Relaxed structures: Im-3m Cr(110) on P63/mmc RhTe(10-10)

2 cells of Cr(110) on 1 of RhTe(10-10), with [1-10] along [1-210]; the film is strained by −3.5% and −4.0% in the plane and +4.2% along its normal. The learned potential PET-MAD placed the film on the substrate, for up to three pairs of terminations. DFT then relaxed up to 6 Å on each side of the interface, with the rest of the substrate held and the rest of the film rigid, and the same atoms of each slab alone.

The interface (Cr24Rh8Te8), relaxed in r2SCAN+rVV10:
40
Lattice="4.0058 0 0 0 5.6933 0 0 0 38.4" pbc="T T F"
Te 4.003 1.421 6.633
Rh 1.998 0.047 7.873
Rh 2.004 2.793 7.87
Te 4.003 4.268 8.828
Te 2.002 1.423 10.095
Rh 0.001 2.849 11.18
Rh 4.005 5.69 11.179
Te 2.003 4.27 12.356
Te 0 1.423 13.512
Rh 2.003 2.848 14.656
Rh 2.002 5.691 14.656
Te 0 4.269 15.741
Te 2.004 1.422 16.999
Te 2.009 4.269 18.737
Rh 0.006 0.152 18.857
Rh 0.006 2.692 18.857
Cr 2.009 0.037 20.968
Cr 2.009 2.807 20.968
Cr 0.006 4.268 20.998
Cr 0.006 1.422 21.102
Cr 2.009 1.422 23.115
Cr 0.006 2.848 23.1
Cr 2.009 4.268 23.073
Cr 0.006 5.689 23.1
Cr 0.006 1.422 25.203
Cr 2.009 2.846 25.196
Cr 0.006 4.268 25.193
Cr 2.009 5.69 25.196
Cr 2.01 1.422 27.3
Cr 0.007 2.845 27.3
Cr 2.01 4.268 27.3
Cr 0.007 5.692 27.3
Cr 0.007 1.422 29.473
Cr 2.01 2.845 29.473
Cr 0.007 4.268 29.473
Cr 2.01 5.692 29.473
Cr 2.01 1.422 31.646
Cr 0.007 2.845 31.646
Cr 2.01 4.268 31.646
Cr 0.007 5.692 31.646

The strained slab of Im-3m Cr(110) alone (Cr24), relaxed in r2SCAN+rVV10:
24
Lattice="4.0058 0 0 0 5.6933 0 0 0 24" pbc="T T F"
Cr 0.007 1.421 6.719
Cr 2.01 2.845 6.719
Cr 0.007 4.268 6.719
Cr 2.01 5.691 6.719
Cr 2.01 1.421 8.841
Cr 0.007 2.845 8.841
Cr 2.01 4.268 8.841
Cr 0.007 5.691 8.841
Cr 0.008 1.421 10.962
Cr 2.01 2.845 10.962
Cr 0.008 4.268 10.962
Cr 2.01 5.691 10.962
Cr 2.011 1.421 13.086
Cr 0.008 2.845 13.086
Cr 2.011 4.268 13.086
Cr 0.008 5.691 13.086
Cr 0.008 1.421 15.259
Cr 2.011 2.845 15.259
Cr 0.008 4.268 15.259
Cr 2.011 5.691 15.259
Cr 2.011 1.421 17.432
Cr 0.008 2.845 17.432
Cr 2.011 4.268 17.432
Cr 0.008 5.691 17.432
